Crystal record: Fr2ZnF5 (P4/mmm)

The starting structure is a guess, made by putting other elements into another crystal's structure, with its cell estimated from like compounds, by learned potentials and a fit to DFT's volumes.

Method
The geometry is from r2SCAN (our DFT code, 500 eV cutoff) under symmetry constraints. Values from the hybrid HSE06 (our DFT code) and PBEsol (our DFT code) follow a separate relaxation.

Computing times, on virtual CPUs of a shared AMD EPYC server
Method | k-points | One run
r2SCAN (our DFT code) | 6×6×9 | 68 s on 1 CPU
PBEsol (our DFT code) | 6×6×9 | 45 s on 1 CPU
r2SCAN+SOC (our DFT code) | 6×6×9 | 58 s on 2 CPUs
TM (VASP) | 6×6×9 | not given
HSE06 (our DFT code) | 5×5×7 | 38 s on 6 CPUs
One run is the wall time to compute the 8-atom cell from scratch, at fixed geometry with those k-points, plus any analysis of its bands, orbitals and charges, which differs between methods.

HSE06 tends to make a metal's bands too wide and its moments too large, so a GGA is often nearer to measurement. The density of states is a broadened average over interpolated bands, and can be 20% or more from the value at the Fermi level itself. A review of the runs doubts the density of states, as the average over energy may be far from the value at the Fermi level itself, and can even change the other way.

Structure
The crystal is tetragonal (P4/mmm). Its primitive cell in extended XYZ format, in Å:
8
Lattice="4.6586 0 4.6586 4.6586 0 -4.6586 0 4.1803 0" pbc="T T T"
F 0 2.09 0
F 1.894 0 0
F 7.424 0 0
F 4.659 0 2.765
F 4.659 0 -2.765
Zn 0 0 0
Fr 2.329 2.09 -2.329
Fr 2.329 2.09 2.329

Properties
Formation energy (eV/atom): r2SCAN gives −2.475, HSE06 gives −2.220, PBEsol gives −2.258
Volume per atom (Å³): r2SCAN gives 22.68, HSE06 gives 23.22, PBEsol gives 22.21
Bulk modulus (GPa): PBEsol gives 23
Density of states at E_F (states/eV per atom): r2SCAN gives 0.88, HSE06 gives 0.70, PBEsol gives 0.89
Shear modulus (GPa): PBEsol gives 11
Debye temperature from elasticity (K): PBEsol gives 167

It has no band gap in r2SCAN, and the states at the Fermi level are mainly F p and Zn d. It has none in HSE06 either. The machine-learned potential PET-MAD-S 1.6 disagrees on the Debye temperature from elasticity, giving 222 K.

Stability
At 0 K, r2SCAN finds no imaginary vibration at the zone centre, though the machine-learned potential PET-MAD-S 1.6 finds a vibration that is very soft or unstable.